Relaxed point defects in Cu2ZrSn (P63/mmc)

Each is one defect in a periodic cell, named by the atoms that it adds and removes. Nearby atoms may have rearranged, and its site needn't be the most stable one. Unless it was free, the lattice is the bulk crystal's, which may come from another functional.

One interstitial Si atom (Cu32SiSn16Zr16), relaxed in r2SCAN with the lattice free:
65
Lattice="4.2864 7.4196 0.0503 4.2864 -7.4196 -0.0501 0.0005 -0.1125 -17.2919" pbc="T T T"
Sn 2.226 -3.73 -17.123
Sn 6.353 -3.73 -17.123
Sn 4.289 -0.147 -17.121
Sn 4.289 -7.341 -16.835
Cu 4.289 4.922 -16.226
Cu 4.289 -2.527 -16.12
Cu 2.249 1.243 -16.116
Cu 6.329 1.243 -16.116
Zr 4.289 -4.95 -14.921
Zr 2.171 -1.255 -14.949
Zr 6.408 -1.255 -14.949
Zr 4.289 2.48 -14.776
Cu 4.289 4.962 -13.699
Cu 4.289 -2.487 -13.646
Cu 2.149 1.206 -13.631
Cu 6.429 1.206 -13.631
Sn 4.289 -7.441 -12.852
Sn 2.139 -3.723 -12.825
Sn 6.44 -3.723 -12.825
Sn 4.289 -0.027 -12.776
Cu 4.289 -4.969 -11.964
Cu 2.144 -1.257 -11.929
Cu 6.434 -1.257 -11.929
Cu 4.289 2.442 -11.887
Zr 4.289 -2.503 -10.694
Zr 2.146 1.205 -10.658
Zr 6.432 1.205 -10.658
Zr 4.289 4.916 -10.654
Cu 4.289 -4.983 -9.492
Cu 2.143 -1.282 -9.442
Cu 6.435 -1.282 -9.442
Cu 4.289 2.437 -9.433
Sn 4.289 -7.463 -8.619
Sn 2.145 -3.76 -8.589
Sn 4.289 -0.044 -8.565
Sn 2.146 3.66 -8.539
Cu 4.289 -2.519 -7.747
Cu 4.289 4.904 -7.676
Cu 2.139 1.171 -7.647
Cu 6.439 1.171 -7.647
Zr 4.289 -4.991 -6.55
Zr 4.289 2.395 -6.541
Zr 2.177 -1.302 -6.438
Zr 6.401 -1.302 -6.437
Cu 4.289 -2.554 -5.26
Cu 4.289 4.771 -5.204
Cu 2.178 1.241 -5.107
Cu 6.4 1.241 -5.107
Sn 4.289 7.267 -4.598
Sn 2.19 -3.659 -4.22
Sn 6.388 -3.659 -4.22
Sn 4.289 -0.127 -4.228
Cu 4.289 -5.156 -3.778
Cu 4.289 2.454 -3.839
Cu 2.05 -1.138 -3.218
Cu 6.527 -1.138 -3.218
Zr 4.289 -2.512 -1.972
Zr 2.528 1.445 -1.974
Zr 6.049 1.445 -1.974
Zr 4.289 4.603 -1.995
Cu 4.289 7.38 -2.035
Si 4.289 -5.187 -1.498
Cu 1.973 -1.129 -0.735
Cu 6.605 -1.129 -0.735
Cu 4.289 2.557 -0.181
